Relaxed structures from a DFT study of these cases:
- bulk tetragonal (P4mm) PbTiO3; stress-free
- bulk fcc Pt; stress-free
- a shorted capacitor of tetragonal (P4mm) PbTiO3 (001) between Pt(001) electrodes; 17 cation planes thick, ending in TiO2, fcc Pt strained to fit the film, abrupt single-domain model

They can include metastable forms, forms that only their symmetry keeps from distorting, and reference structures, such as a clean host or a free molecule. Many lattices were held, and may come from another functional. Learned potentials proposed many of the starting structures, and made any amorphous part.

A periodic stack of film and electrode (1 Nb, 26 O, 8 Pb, 10 Pt and 8 Ti atoms), relaxed in r2SCAN+rVV10 with its third lattice vector free:
53
Lattice="3.8785 0 0 0 3.8785 0 0 0 46.3215" pbc="T T T"
Pb 0 0 -0.002
O 1.939 0 1.605
O 0 1.939 1.605
Ti 1.939 1.939 1.943
O 1.939 1.939 3.713
Pb 0 0 4.173
O 1.939 0 5.775
O 0 1.939 5.775
Ti 1.939 1.939 6.11
O 1.939 1.939 7.88
Pb 0 0 8.34
O 1.939 0 9.941
O 0 1.939 9.941
Ti 1.939 1.939 10.276
O 1.939 1.939 12.047
Pb 0 0 12.511
O 1.939 0 14.115
O 0 1.939 14.115
Ti 1.939 1.939 14.451
O 1.939 1.939 16.222
Pb 0 0 16.682
O 1.939 0 18.285
O 0 1.939 18.285
Ti 1.939 1.939 18.62
O 1.939 1.939 20.391
Pb 0 0 20.853
O 1.939 0 22.458
O 0 1.939 22.458
Ti 1.939 1.939 22.793
O 1.939 1.939 24.565
Pb 0 0 25.033
O 1.939 0 26.643
O 0 1.939 26.643
Ti 1.939 1.939 26.979
O 1.939 1.939 28.744
Pb 0 0 29.212
O 1.939 0 30.835
O 0 1.939 30.835
Nb 1.939 1.939 31.518
Pt 1.939 0 33.637
Pt 0 1.939 33.637
Pt 0 0 35.674
Pt 1.939 1.939 35.676
Pt 1.939 0 37.696
Pt 0 1.939 37.696
Pt 0 0 39.699
Pt 1.939 1.939 39.71
Pt 1.939 0 41.755
Pt 0 1.939 41.755
O 1.939 0 43.819
O 0 1.939 43.819
Ti 1.939 1.939 44.109
O 1.939 1.939 45.878

A periodic stack of film and electrode (1 Nb, 26 O, 8 Pb, 10 Pt and 8 Ti atoms), relaxed in r2SCAN+rVV10 with its third lattice vector free:
53
Lattice="3.8785 0 0 0 3.8785 0 0 0 46.2165" pbc="T T T"
O 1.939 0 1.579
O 0 1.939 1.579
Ti 1.939 1.939 1.932
O 1.939 1.939 3.695
Pb 0 0 4.19
O 1.939 0 5.779
O 0 1.939 5.779
Ti 1.939 1.939 6.132
O 1.939 1.939 7.895
Pb 0 0 8.388
O 1.939 0 9.977
O 0 1.939 9.977
Ti 1.939 1.939 10.328
O 1.939 1.939 12.091
Pb 0 0 12.584
O 1.939 0 14.171
O 0 1.939 14.171
Ti 1.939 1.939 14.523
O 1.939 1.939 16.285
Pb 0 0 16.778
O 1.939 0 18.365
O 0 1.939 18.365
Ti 1.939 1.939 18.716
O 1.939 1.939 20.479
Pb 0 0 20.971
O 1.939 0 22.557
O 0 1.939 22.557
Ti 1.939 1.939 22.909
O 1.939 1.939 24.672
Pb 0 0 25.163
O 1.939 0 26.749
O 0 1.939 26.749
Ti 1.939 1.939 27.103
O 1.939 1.939 28.867
Pb 0 0 29.321
O 1.939 0 30.853
O 0 1.939 30.853
Ti 1.939 1.939 31.29
Pt 1.939 0 33.369
Pt 0 1.939 33.369
Pt 0 0 35.418
Pt 1.939 1.939 35.386
Pt 1.939 0 37.41
Pt 0 1.939 37.41
Pt 0 0 39.394
Pt 1.939 1.939 39.43
Pt 1.939 0 41.455
Pt 0 1.939 41.455
O 1.939 0 43.708
O 0 1.939 43.708
Nb 1.939 1.939 43.79
O 1.939 1.939 45.68
Pb 0 0 46.208
